Relaxed structures from a DFT study of AlMe2Cl adsorbed on α-cristobalite SiO2(101) with 4.9 F per nm²

They can include metastable forms and reference structures, such as a clean host or a free molecule. Learned potentials proposed many of the starting structures, and made any amorphous part.

A slab (AlC2ClF8H14O56Si32), relaxed in r2SCAN+rVV10 with the first 40 atoms held:
114
Lattice="12.8567 0 0 -2.0524 12.6918 0 0 0 29" pbc="T T F"
H 7.08 2.814 5
H 3.353 5.987 5
H -0.375 9.16 5
H 8.755 12.333 5
H 1.73 0.184 5.474
H 10.859 3.357 5.474
H 7.132 6.53 5.474
H 3.405 9.703 5.474
O 5.86 1.102 6.332
O 2.133 4.275 6.332
O 11.262 7.448 6.332
O 7.535 10.621 6.332
Si 6.589 2.542 6.355
Si 2.862 5.715 6.355
Si -0.866 8.888 6.355
Si 8.264 12.061 6.355
Si 2.254 0.294 6.843
O 9.267 0.518 6.773
Si 11.383 3.467 6.843
O 5.539 3.691 6.773
Si 7.656 6.64 6.843
O 1.812 6.864 6.773
Si 3.929 9.813 6.843
O 10.941 10.037 6.773
O 0 2.816 6.898
O 9.129 5.989 6.898
O 5.402 9.162 6.898
O 1.675 12.335 6.898
Si 5.232 0.017 7.345
O 2.383 1.84 7.29
Si 1.505 3.19 7.345
O 11.512 5.013 7.29
Si 10.634 6.363 7.345
O 7.785 8.186 7.29
Si 6.907 9.536 7.345
O 4.058 11.358 7.29
O 7.806 2.577 7.414
O 4.078 5.75 7.414
O 0.351 8.923 7.414
O 9.48 12.096 7.414
Si 9.104 1.718 7.845
Si 5.376 4.891 7.844
Si 1.648 8.065 7.844
Si 10.778 11.237 7.846
O 10.407 2.674 7.866
O 6.679 5.849 7.867
O 2.955 9.016 7.866
O -0.775 12.192 7.865
O 5.266 0.652 8.831
O 1.533 3.817 8.834
O 10.67 6.995 8.833
O 6.938 10.155 8.838
O 8.904 1.121 9.329
O 5.172 4.304 9.331
O 1.436 7.476 9.329
O 10.577 10.64 9.33
Si 4.71 0.343 10.315
O 0.259 2.092 10.324
Si 1.004 3.527 10.332
O 9.409 5.253 10.303
Si 10.132 6.697 10.324
O 5.688 8.411 10.331
Si 6.404 9.865 10.33
O 1.941 11.586 10.272
O 9.073 7.839 10.749
Si 9.521 1.258 10.819
O 3.64 1.463 10.752
O 7.284 3.784 10.845
Si 5.796 4.401 10.819
O -0.041 4.678 10.762
O 3.528 6.967 10.844
Si 2.049 7.62 10.818
Si -1.659 10.781 10.818
O 5.34 10.996 10.755
O 10.994 0.601 10.874
O -0.187 10.124 10.871
O 2.212 9.166 11.249
O -1.521 12.331 11.245
Si 12.499 0.977 11.308
O 9.665 2.807 11.253
Si 8.784 4.149 11.295
O 5.911 5.955 11.278
Si 5.032 7.287 11.267
Si 1.32 10.504 11.29
O 5.928 0.372 11.375
O 2.234 3.561 11.37
O 11.343 6.737 11.385
O 7.619 9.908 11.386
O 8.539 0.468 11.82
Si 3.512 2.685 11.808
O 4.861 3.557 11.805
Si -0.211 5.89 11.816
O 1.079 6.848 11.834
Si 8.922 9.054 11.802
O 10.225 9.992 11.83
Si 5.18 12.224 11.795
F 1.352 11.114 12.737
F 12.519 1.542 12.774
F 8.794 4.733 12.754
F 5.063 7.924 12.753
F 3.289 2.106 13.243
F 8.701 8.48 13.243
F 4.978 11.646 13.239
F -0.43 5.321 13.255
Cl 3.537 5.561 14.025
H 2.117 8.663 14.163
H 3.379 9.842 14.537
Al 4.319 7.457 14.681
C 2.982 8.859 14.802
H 6.729 6.714 15.084
C 6.033 7.396 15.579
H 6.51 8.379 15.62
H 2.601 8.942 15.824
H 5.933 7.048 16.611

A slab (AlC2ClF8H14O56Si32), relaxed in r2SCAN+rVV10 with the first 40 atoms held:
114
Lattice="12.8567 0 0 -2.0524 12.6918 0 0 0 29" pbc="T T F"
H 7.08 2.814 5
H 3.353 5.987 5
H -0.375 9.16 5
H 8.755 12.333 5
H 1.73 0.184 5.474
H 10.859 3.357 5.474
H 7.132 6.53 5.474
H 3.405 9.703 5.474
O 5.86 1.102 6.332
O 2.133 4.275 6.332
O 11.262 7.448 6.332
O 7.535 10.621 6.332
Si 6.589 2.542 6.355
Si 2.862 5.715 6.355
Si -0.866 8.888 6.355
Si 8.264 12.061 6.355
Si 2.254 0.294 6.843
O 9.267 0.518 6.773
Si 11.383 3.467 6.843
O 5.539 3.691 6.773
Si 7.656 6.64 6.843
O 1.812 6.864 6.773
Si 3.929 9.813 6.843
O 10.941 10.037 6.773
O 0 2.816 6.898
O 9.129 5.989 6.898
O 5.402 9.162 6.898
O 1.675 12.335 6.898
Si 5.232 0.017 7.345
O 2.383 1.84 7.29
Si 1.505 3.19 7.345
O 11.512 5.013 7.29
Si 10.634 6.363 7.345
O 7.785 8.186 7.29
Si 6.907 9.536 7.345
O 4.058 11.358 7.29
O 7.806 2.577 7.414
O 4.078 5.75 7.414
O 0.351 8.923 7.414
O 9.48 12.096 7.414
Si 9.104 1.718 7.845
Si 5.376 4.891 7.844
Si 1.648 8.065 7.844
Si 10.779 11.237 7.846
O 10.407 2.674 7.866
O 6.679 5.849 7.867
O 2.955 9.016 7.866
O -0.774 12.192 7.865
O 5.264 0.65 8.832
O 1.533 3.817 8.834
O 10.67 6.994 8.833
O 6.939 10.156 8.838
O 8.904 1.121 9.329
O 5.171 4.302 9.33
O 1.436 7.476 9.329
O 10.578 10.639 9.33
Si 4.712 0.343 10.318
O 0.263 2.089 10.322
Si 1.005 3.527 10.331
O 9.408 5.252 10.303
Si 10.132 6.696 10.324
O 5.689 8.411 10.329
Si 6.405 9.865 10.33
O 1.945 11.586 10.281
O 9.073 7.837 10.749
Si 9.523 1.258 10.818
O 3.642 1.464 10.754
O 7.284 3.781 10.843
Si 5.797 4.4 10.818
O -0.042 4.675 10.762
O 3.531 6.966 10.839
Si 2.05 7.617 10.818
Si -1.658 10.78 10.818
O 5.341 10.996 10.756
O 10.996 0.601 10.871
O -0.185 10.123 10.87
O -1.519 12.33 11.246
Si 12.501 0.976 11.307
O 9.667 2.806 11.253
Si 8.784 4.148 11.294
O 5.914 5.954 11.275
Si 5.035 7.286 11.264
O 2.214 9.163 11.253
Si 1.322 10.5 11.294
O 5.932 0.376 11.375
O 2.235 3.561 11.37
O 11.343 6.735 11.385
O 7.621 9.908 11.386
O 8.543 0.467 11.821
Si 3.513 2.687 11.809
O 4.862 3.559 11.806
Si -0.211 5.888 11.815
O 1.079 6.845 11.832
Si 8.923 9.053 11.802
O 10.227 9.99 11.829
Si 5.183 12.225 11.796
F 1.352 11.101 12.745
F 12.519 1.541 12.773
F 8.791 4.731 12.754
F 5.068 7.919 12.751
F 3.29 2.108 13.244
F 8.702 8.479 13.242
F 4.98 11.649 13.24
F -0.43 5.319 13.255
Cl 3.491 5.579 14.009
H 2.305 8.799 14.265
Al 4.407 7.403 14.697
H 3.63 9.845 14.781
H 6.791 6.513 14.926
C 3.162 8.87 14.939
C 6.161 7.204 15.493
H 6.694 8.156 15.558
H 2.757 8.877 15.956
H 6.096 6.806 16.51

A slab (AlC2ClF8H14O56Si32), relaxed in r2SCAN+rVV10 with the first 40 atoms held:
114
Lattice="12.8567 0 0 -2.0524 12.6918 0 0 0 29" pbc="T T F"
H 7.08 2.814 5
H 3.353 5.987 5
H -0.375 9.16 5
H 8.755 12.333 5
H 1.73 0.184 5.474
H 10.859 3.357 5.474
H 7.132 6.53 5.474
H 3.405 9.703 5.474
O 5.86 1.102 6.332
O 2.133 4.275 6.332
O 11.262 7.448 6.332
O 7.535 10.621 6.332
Si 6.589 2.542 6.355
Si 2.862 5.715 6.355
Si -0.866 8.888 6.355
Si 8.264 12.061 6.355
Si 2.254 0.294 6.843
O 9.267 0.518 6.773
Si 11.383 3.467 6.843
O 5.539 3.691 6.773
Si 7.656 6.64 6.843
O 1.812 6.864 6.773
Si 3.929 9.813 6.843
O 10.941 10.037 6.773
O 0 2.816 6.898
O 9.129 5.989 6.898
O 5.402 9.162 6.898
O 1.675 12.335 6.898
Si 5.232 0.017 7.345
O 2.383 1.84 7.29
Si 1.505 3.19 7.345
O 11.512 5.013 7.29
Si 10.634 6.363 7.345
O 7.785 8.186 7.29
Si 6.907 9.536 7.345
O 4.058 11.358 7.29
O 7.806 2.577 7.414
O 4.078 5.75 7.414
O 0.351 8.923 7.414
O 9.48 12.096 7.414
Si 9.104 1.718 7.845
Si 5.376 4.891 7.845
Si 1.649 8.063 7.849
Si 10.781 11.24 7.84
O 10.407 2.673 7.866
O 6.68 5.847 7.865
O 2.954 9.018 7.864
O -0.774 12.194 7.865
O 5.258 0.638 8.837
O 1.536 3.823 8.831
O 10.663 6.992 8.833
O 6.943 10.15 8.844
O 8.901 1.123 9.33
O 5.171 4.294 9.328
O 1.444 7.475 9.335
O 10.582 10.648 9.324
Si 4.694 0.361 10.324
O 0.206 2.124 10.296
Si 0.964 3.552 10.316
O 9.325 5.276 10.284
Si 10.1 6.693 10.313
O 5.585 8.446 10.285
Si 6.345 9.87 10.316
O 1.902 11.617 10.321
O 3.653 1.524 10.728
O -0.074 4.713 10.721
O 9.06 7.866 10.723
O 5.326 11.046 10.725
Si 9.501 1.278 10.824
Si 5.765 4.448 10.824
Si 2.029 7.62 10.838
Si -1.669 10.826 10.812
O 10.971 0.618 10.902
O 7.232 3.782 10.908
O 3.498 6.951 10.919
O -0.215 10.146 10.905
O 9.64 2.833 11.238
O 5.912 6.005 11.229
O -1.521 12.378 11.221
Si 12.481 1.011 11.302
Si 8.744 4.166 11.3
Si 5.009 7.334 11.302
O 2.18 9.172 11.256
Si 1.295 10.512 11.331
O 5.907 0.402 11.389
O 2.17 3.567 11.387
O 11.284 6.712 11.394
O 7.531 9.858 11.422
Si 8.901 9.094 11.741
O 8.514 0.501 11.829
Si 3.48 2.725 11.795
O 4.773 3.682 11.831
Si -0.251 5.894 11.817
O 1.044 6.842 11.838
O 10.142 10.091 11.794
Si 5.162 12.248 11.795
F 12.529 1.581 12.764
F 8.802 4.762 12.754
F 5.092 7.921 12.758
F 1.351 11.104 12.782
F 3.282 2.133 13.23
F -0.448 5.25 13.228
F 8.792 8.488 13.227
F 4.967 11.648 13.227
Cl -0.935 8.538 14.11
H 9.669 11.172 14.608
Al 9.97 8.663 15.015
H 9.551 6.157 15.182
C 9.394 10.476 15.406
H 8.312 10.544 15.552
C 9.34 7.019 15.821
H 8.264 7.037 16.012
H 9.86 10.855 16.319
H 9.832 6.828 16.779
